Relaxed structures: Fm-3m NaBr(110) on Pbam Ca2SnO4(010)

3 cells of NaBr(110) on 4 of Ca2SnO4(010), with [001] along [100]; the film is strained by +4.6% and −2.4% in the plane and −1.5% along its normal. The learned potential PET-MAD placed the film on the substrate, for up to three pairs of terminations. DFT then relaxed up to 6 Å on each side of the interface, with the rest of the substrate held and the rest of the film rigid, and the same atoms of each slab alone.

The interface (27 Br, 32 Ca, 27 Na, 64 O and 16 Sn atoms), relaxed in r2SCAN+rVV10:
166
Lattice="0 5.7479 0 -13.0717 0 0 0 0 50.4" pbc="T T F"
O -11.44 3.879 6.887
O -8.172 3.879 6.887
O -4.905 3.879 6.887
O -1.637 3.879 6.887
Ca -9.806 5.237 7.123
Ca -6.538 5.237 7.123
Ca -3.27 5.237 7.123
Ca -0.002 5.237 7.123
O -9.804 1.515 8.192
O -6.536 1.515 8.192
O -3.268 1.515 8.192
O 0 1.515 8.192
Sn -11.438 2.851 8.622
Sn -8.17 2.851 8.622
Sn -4.902 2.851 8.622
Sn -1.634 2.851 8.622
O -9.804 4.139 9.202
O -6.537 4.139 9.202
O -3.269 4.139 9.202
O -0.001 4.139 9.202
Ca -9.803 0.41 10.444
Ca -6.535 0.41 10.444
Ca -3.267 0.41 10.444
Ca 0.001 0.41 10.444
O -11.438 2.075 10.504
O -8.17 2.075 10.504
O -4.902 2.075 10.504
O -1.634 2.075 10.504
O -11.439 4.96 11.621
O -8.171 4.96 11.621
O -4.903 4.96 11.621
O -1.635 4.96 11.621
Ca -9.804 3.277 11.717
Ca -6.536 3.277 11.717
Ca -3.268 3.277 11.717
Ca 0 3.277 11.717
O -9.804 1.305 13.001
O -6.536 1.305 13.001
O -3.268 1.305 13.001
O 0 1.305 13.001
Sn -11.438 0 13.476
Sn -8.17 0 13.476
Sn -4.902 0 13.476
Sn -1.634 0 13.476
O -9.804 4.443 13.951
O -6.536 4.443 13.951
O -3.268 4.443 13.951
O 0 4.443 13.951
Ca -9.804 2.471 15.235
Ca -6.536 2.471 15.235
Ca -3.268 2.471 15.235
Ca 0 2.471 15.235
O -11.438 0.786 15.346
O -8.17 0.786 15.346
O -4.902 0.786 15.346
O -1.634 0.786 15.346
O -11.438 3.66 16.446
O -8.17 3.66 16.446
O -4.902 3.66 16.446
O -1.634 3.66 16.446
Ca -9.804 5.345 16.557
Ca -6.536 5.345 16.557
Ca -3.268 5.345 16.557
Ca 0 5.345 16.557
O -9.804 1.569 17.841
O -6.536 1.569 17.841
O -3.268 1.569 17.841
O 0 1.569 17.841
Sn -11.438 2.874 18.316
Sn -8.17 2.874 18.316
Sn -4.902 2.874 18.316
Sn -1.634 2.874 18.316
O -9.804 4.179 18.791
O -6.536 4.179 18.791
O -3.268 4.179 18.791
O 0 4.179 18.791
Ca -9.795 0.41 20.092
Ca -6.536 0.395 20.099
Ca -3.278 0.409 20.092
Ca -0.001 0.425 20.09
O -11.432 2.095 20.173
O -8.165 2.089 20.18
O -4.907 2.088 20.18
O -1.641 2.095 20.174
Ca -9.801 3.293 21.348
Ca -0.001 3.319 21.297
O -11.431 4.974 21.279
O -8.163 4.954 21.314
O -4.909 4.953 21.317
O -1.643 4.973 21.281
Ca -6.536 3.261 21.403
Ca -3.272 3.289 21.355
O -9.799 1.284 22.624
O -3.276 1.283 22.631
O 0 1.3 22.558
O -6.537 1.263 22.676
Sn -11.432 0.01 23.159
Sn -1.643 0.007 23.161
Sn -8.16 5.715 23.2
Sn -4.912 5.714 23.204
O -9.832 4.406 23.595
O -6.538 4.361 23.636
O -3.242 4.401 23.6
O 0.001 4.459 23.565
Ca -0.001 2.465 24.562
Ca -9.825 2.408 24.697
Ca -3.249 2.405 24.72
O -11.486 0.984 24.943
O -1.585 0.982 24.94
Ca -6.54 2.397 24.882
O -8.197 0.942 24.957
O -4.883 0.941 24.96
Na -0.012 0.232 26.557
Na -8.774 0.289 27.013
Na -4.403 0.29 27.038
Br -8.62 3.263 27.194
Br -4.54 3.263 27.192
Br -0.069 3.255 27.28
Br -10.923 0.37 29.035
Br -6.591 0.381 29.092
Br -2.261 0.372 29.05
Na -10.937 3.242 29.176
Na -2.248 3.244 29.191
Na -6.588 3.253 29.285
Na -0.056 0.376 31.099
Na -8.794 0.378 31.158
Na -4.392 0.379 31.162
Br -0.053 3.249 31.207
Br -8.78 3.252 31.209
Br -4.407 3.253 31.213
Br -10.949 0.378 33.239
Br -6.592 0.378 33.239
Br -2.235 0.378 33.239
Na -10.949 3.252 33.239
Na -6.592 3.252 33.239
Na -2.235 3.252 33.239
Na -8.771 0.378 35.291
Na -4.414 0.378 35.291
Na -0.056 0.378 35.291
Br -8.771 3.252 35.291
Br -4.414 3.252 35.291
Br -0.056 3.252 35.291
Br -10.949 0.378 37.343
Br -6.592 0.378 37.343
Br -2.235 0.378 37.343
Na -10.949 3.252 37.343
Na -6.592 3.252 37.343
Na -2.235 3.252 37.343
Na -8.773 0.378 39.355
Na -4.415 0.378 39.355
Na -0.058 0.378 39.355
Br -8.769 3.251 39.41
Br -4.412 3.251 39.41
Br -0.054 3.251 39.41
Br -10.95 0.377 41.412
Br -6.592 0.377 41.412
Br -2.235 0.377 41.412
Na -10.943 3.251 41.569
Na -6.585 3.251 41.569
Na -2.228 3.251 41.569
Na -8.774 0.377 43.286
Na -4.416 0.377 43.286
Na -0.059 0.377 43.286
Br -8.764 3.25 43.538
Br -4.406 3.25 43.538
Br -0.049 3.25 43.538

The strained slab of Fm-3m NaBr(110) alone (27 Br and 27 Na atoms), relaxed in r2SCAN+rVV10:
54
Lattice="0 5.7479 0 -13.0717 0 0 0 0 30.24" pbc="T T F"
Br -8.773 3.257 6.874
Br -4.417 3.261 6.874
Br -0.059 3.259 6.872
Na -8.779 0.383 7.122
Na -4.421 0.388 7.121
Na -0.064 0.384 7.125
Na -10.953 3.261 8.841
Na -6.596 3.26 8.848
Na -2.24 3.261 8.841
Br -10.955 0.386 9
Br -6.599 0.385 8.999
Br -2.242 0.386 8.999
Br -8.775 3.259 11.005
Br -4.418 3.26 11.005
Br -0.061 3.258 11.002
Na -8.777 0.386 11.054
Na -4.42 0.388 11.053
Na -0.062 0.384 11.056
Br -10.954 0.385 13.069
Br -6.597 0.385 13.069
Br -2.24 0.385 13.069
Na -10.954 3.259 13.069
Na -6.597 3.259 13.069
Na -2.24 3.259 13.069
Na -8.776 0.385 15.121
Na -4.419 0.385 15.121
Na -0.061 0.385 15.121
Br -8.776 3.259 15.121
Br -4.419 3.259 15.121
Br -0.061 3.259 15.121
Br -10.954 0.385 17.173
Br -6.597 0.385 17.173
Br -2.24 0.385 17.173
Na -10.954 3.259 17.173
Na -6.597 3.259 17.173
Na -2.24 3.259 17.173
Na -8.778 0.384 19.185
Na -4.42 0.384 19.185
Na -0.063 0.384 19.185
Br -8.774 3.258 19.24
Br -4.417 3.258 19.24
Br -0.06 3.258 19.24
Br -10.955 0.384 21.242
Br -6.598 0.384 21.242
Br -2.24 0.384 21.242
Na -10.948 3.257 21.399
Na -6.591 3.257 21.399
Na -2.233 3.257 21.399
Na -8.779 0.383 23.116
Na -4.421 0.383 23.116
Na -0.064 0.383 23.116
Br -8.769 3.257 23.368
Br -4.412 3.257 23.368
Br -0.054 3.257 23.368

The interface (27 Br, 32 Ca, 27 Na, 64 O and 16 Sn atoms), relaxed in r2SCAN+rVV10:
166
Lattice="0 5.7479 0 -13.0717 0 0 0 0 50.4" pbc="T T F"
O -9.804 1.084 6.847
O -6.536 1.084 6.847
O -3.268 1.084 6.847
O 0 1.084 6.847
Sn -11.439 5.712 7.459
Sn -8.171 5.712 7.459
Sn -4.903 5.712 7.459
Sn -1.635 5.712 7.459
O -9.804 4.421 7.826
O -6.536 4.421 7.826
O -3.268 4.421 7.826
O 0 4.421 7.826
Ca -9.804 2.467 9.029
Ca -6.536 2.467 9.029
Ca -3.268 2.467 9.029
Ca 0 2.467 9.029
O -11.439 0.795 9.284
O -8.171 0.795 9.284
O -4.904 0.795 9.284
O -1.635 0.795 9.284
O -11.44 3.655 10.295
O -8.172 3.655 10.295
O -4.904 3.655 10.295
O -1.636 3.655 10.295
Ca -9.805 5.342 10.481
Ca -6.537 5.342 10.481
Ca -3.269 5.342 10.481
Ca -0.001 5.342 10.481
O -9.804 1.569 11.727
O -6.536 1.569 11.727
O -3.268 1.569 11.727
O 0 1.569 11.727
Sn -11.438 2.874 12.169
Sn -8.17 2.874 12.169
Sn -4.902 2.874 12.169
Sn -1.634 2.874 12.169
O -9.804 4.179 12.644
O -6.536 4.179 12.644
O -3.268 4.179 12.644
O 0 4.179 12.644
Ca -9.804 0.403 13.928
Ca -6.536 0.403 13.928
Ca -3.268 0.403 13.928
Ca 0 0.403 13.928
O -11.438 2.088 14.039
O -8.17 2.088 14.039
O -4.902 2.088 14.039
O -1.634 2.088 14.039
O -11.438 4.962 15.139
O -8.17 4.962 15.139
O -4.902 4.962 15.139
O -1.634 4.962 15.139
Ca -9.804 3.277 15.25
Ca -6.536 3.277 15.25
Ca -3.268 3.277 15.25
Ca 0 3.277 15.25
O -9.804 1.305 16.534
O -6.536 1.305 16.534
O -3.268 1.305 16.534
O 0 1.305 16.534
Sn -11.438 0 17.009
Sn -8.17 0 17.009
Sn -4.902 0 17.009
Sn -1.634 0 17.009
O -9.804 4.443 17.484
O -6.536 4.443 17.484
O -3.268 4.443 17.484
O 0 4.443 17.484
Ca -9.804 2.471 18.768
Ca -6.536 2.471 18.768
Ca -3.268 2.471 18.768
Ca 0 2.471 18.768
O -11.438 0.786 18.88
O -8.17 0.786 18.88
O -4.902 0.786 18.88
O -1.634 0.786 18.88
O -11.441 3.663 19.948
O -8.164 3.661 19.954
O -4.902 3.662 19.979
O -1.637 3.661 19.97
Ca -9.802 5.343 20.071
Ca -6.531 5.349 20.09
Ca -3.269 5.35 20.095
Ca -0.005 5.347 20.082
O -9.802 1.58 21.348
O -6.527 1.581 21.369
O -3.27 1.582 21.375
O -0.006 1.582 21.359
Sn -11.444 2.874 21.805
Sn -8.157 2.876 21.816
Sn -1.645 2.885 21.841
Sn -4.895 2.89 21.855
O -13.067 4.192 22.29
O -9.801 4.186 22.268
O -6.542 4.196 22.307
O -3.265 4.2 22.309
Ca -13.068 0.439 23.602
Ca -9.805 0.433 23.568
Ca -6.537 0.436 23.62
Ca -3.266 0.427 23.625
O -11.442 2.133 23.696
O -8.161 2.139 23.709
O -4.899 2.156 23.744
O -1.638 2.153 23.732
Ca -9.814 3.498 24.643
Ca -13.043 3.517 24.713
Ca -6.561 3.514 24.782
O -11.41 5.067 24.802
O -8.202 5.075 24.841
O -4.905 5.069 24.833
O -1.618 5.074 24.837
Ca -3.256 3.498 24.866
Na -9.458 5.548 26.846
Na -5.161 5.575 27.036
Na -0.984 5.562 26.995
Br -5.152 2.629 27.245
Br -9.527 2.586 27.317
Br -1.003 2.614 27.263
Br -11.784 5.497 29.064
Br -7.356 5.498 29.094
Br -3.06 5.503 29.137
Na -11.775 2.626 29.189
Na -7.376 2.627 29.255
Na -3.056 2.631 29.318
Na -9.596 5.502 31.146
Br -9.581 2.627 31.244
Na -5.236 5.5 31.218
Na -0.832 5.501 31.187
Br -5.226 2.627 31.265
Br -0.859 2.627 31.252
Na -11.757 2.627 33.282
Na -7.4 2.627 33.282
Na -3.043 2.627 33.282
Br -11.757 5.501 33.282
Br -7.4 5.501 33.282
Br -3.043 5.501 33.282
Br -9.579 2.627 35.333
Br -5.221 2.627 35.333
Br -0.864 2.627 35.333
Na -9.579 5.501 35.333
Na -5.221 5.501 35.333
Na -0.864 5.501 35.333
Na -11.757 2.627 37.385
Na -7.4 2.627 37.385
Na -3.043 2.627 37.385
Br -11.757 5.501 37.385
Br -7.4 5.501 37.385
Br -3.043 5.501 37.385
Na -9.581 5.5 39.397
Na -5.223 5.5 39.397
Na -0.866 5.5 39.397
Br -9.577 2.626 39.453
Br -5.22 2.626 39.453
Br -0.862 2.626 39.453
Br -11.758 5.499 41.455
Br -7.4 5.499 41.455
Br -3.043 5.499 41.455
Na -11.751 2.625 41.611
Na -7.393 2.625 41.611
Na -3.036 2.625 41.611
Na -9.581 5.499 43.329
Na -5.224 5.499 43.329
Na -0.867 5.499 43.329
Br -9.572 2.625 43.58
Br -5.214 2.625 43.58
Br -0.857 2.625 43.58

The interface (27 Br, 32 Ca, 27 Na, 64 O and 16 Sn atoms), relaxed in r2SCAN+rVV10:
166
Lattice="0 5.7479 0 -13.0717 0 0 0 0 50.4" pbc="T T F"
O -11.438 0.706 7.053
O -8.17 0.706 7.053
O -4.902 0.706 7.053
O -1.634 0.706 7.053
Ca -9.803 2.175 7.056
Ca -6.535 2.175 7.056
Ca -3.267 2.175 7.056
Ca 0.001 2.175 7.056
O -11.438 3.589 8.033
O -8.17 3.589 8.033
O -4.902 3.589 8.033
O -1.634 3.589 8.033
Ca -9.803 5.294 8.181
Ca -6.535 5.294 8.181
Ca -3.267 5.294 8.181
Ca 0.001 5.294 8.181
O -9.804 1.556 9.501
O -6.537 1.556 9.501
O -3.269 1.556 9.501
O -0.001 1.556 9.501
Sn -11.438 2.86 9.938
Sn -8.17 2.86 9.938
Sn -4.902 2.86 9.938
Sn -1.634 2.86 9.938
O -9.804 4.165 10.412
O -6.536 4.165 10.412
O -3.268 4.165 10.412
O 0 4.165 10.412
Ca -9.804 0.403 11.694
Ca -6.536 0.403 11.694
Ca -3.268 0.403 11.694
Ca 0 0.403 11.694
O -11.438 2.088 11.806
O -8.17 2.088 11.806
O -4.902 2.088 11.806
O -1.634 2.088 11.806
O -11.438 4.962 12.905
O -8.17 4.962 12.905
O -4.902 4.962 12.905
O -1.634 4.962 12.905
Ca -9.804 3.277 13.017
Ca -6.536 3.277 13.017
Ca -3.268 3.277 13.017
Ca 0 3.277 13.017
O -9.804 1.305 14.3
O -6.536 1.305 14.3
O -3.268 1.305 14.3
O 0 1.305 14.3
Sn -11.438 0 14.776
Sn -8.17 0 14.776
Sn -4.902 0 14.776
Sn -1.634 0 14.776
O -9.804 4.443 15.251
O -6.536 4.443 15.251
O -3.268 4.443 15.251
O 0 4.443 15.251
Ca -9.804 2.471 16.535
Ca -6.536 2.471 16.535
Ca -3.268 2.471 16.535
Ca 0 2.471 16.535
O -11.438 0.786 16.646
O -8.17 0.786 16.646
O -4.902 0.786 16.646
O -1.634 0.786 16.646
O -11.438 3.66 17.745
O -8.17 3.66 17.745
O -4.902 3.66 17.745
O -1.634 3.66 17.745
Ca -9.804 5.345 17.857
Ca -6.536 5.345 17.857
Ca -3.268 5.345 17.857
Ca 0 5.345 17.857
O -9.804 1.569 19.141
O -6.536 1.569 19.141
O -3.268 1.569 19.141
O 0 1.569 19.141
Sn -11.438 2.874 19.616
Sn -8.17 2.874 19.616
Sn -4.902 2.874 19.616
Sn -1.634 2.874 19.616
O -9.798 4.173 20.068
O -6.535 4.181 20.077
O -3.27 4.181 20.077
O -0.006 4.173 20.068
Ca -9.794 0.395 21.314
Ca -6.534 0.413 21.338
Ca -3.271 0.413 21.337
Ca -0.011 0.395 21.314
O -11.438 2.072 21.476
O -8.164 2.093 21.489
O -4.902 2.106 21.5
O -1.641 2.093 21.489
O -11.439 4.906 22.452
O -8.161 4.954 22.549
O -1.644 4.955 22.549
O -4.902 4.986 22.569
Ca -9.798 3.255 22.711
Ca -6.533 3.3 22.744
Ca -3.271 3.3 22.744
Ca -0.007 3.255 22.711
O -13.037 1.248 23.869
O -9.84 1.246 23.867
O -6.565 1.322 23.929
O -3.24 1.323 23.928
Sn -11.439 5.725 24.262
Sn -8.173 0.056 24.375
Sn -4.903 0.124 24.381
Sn -1.633 0.057 24.375
O -13.05 4.545 24.863
O -9.829 4.544 24.862
O -6.525 4.632 24.975
O -3.281 4.633 24.976
Na -4.922 3.853 26.689
Na -9.17 3.805 26.879
Na -0.669 3.804 26.872
Br -8.914 0.999 26.991
Br -0.904 0.998 26.993
Br -4.908 1.058 27.01
Br -11.452 3.822 28.803
Na -11.454 0.945 28.873
Br -7.048 3.843 28.986
Br -2.781 3.842 28.986
Na -6.994 0.962 29.06
Na -2.83 0.961 29.059
Br -9.303 0.96 30.987
Br -0.527 0.96 30.989
Na -9.267 3.834 30.966
Na -4.915 3.837 31.005
Na -0.566 3.833 30.966
Br -4.914 0.964 31.09
Na -11.451 0.96 33.065
Na -7.094 0.96 33.065
Na -2.737 0.96 33.065
Br -11.451 3.834 33.065
Br -7.094 3.834 33.065
Br -2.737 3.834 33.065
Br -9.273 0.96 35.117
Br -4.916 0.96 35.117
Br -0.558 0.96 35.117
Na -9.273 3.834 35.117
Na -4.916 3.834 35.117
Na -0.558 3.834 35.117
Na -11.451 0.96 37.169
Na -7.094 0.96 37.169
Na -2.737 0.96 37.169
Br -11.451 3.834 37.169
Br -7.094 3.834 37.169
Br -2.737 3.834 37.169
Br -9.271 0.959 39.236
Br -4.914 0.959 39.236
Br -0.557 0.959 39.236
Na -9.275 3.834 39.181
Na -4.918 3.834 39.181
Na -0.56 3.834 39.181
Br -11.452 3.833 41.238
Br -7.095 3.833 41.238
Br -2.737 3.833 41.238
Na -11.445 0.959 41.394
Na -7.088 0.959 41.394
Na -2.73 0.959 41.394
Na -9.276 3.833 43.112
Na -4.918 3.833 43.112
Na -0.561 3.833 43.112
Br -9.266 0.959 43.364
Br -4.909 0.959 43.364
Br -0.551 0.959 43.364
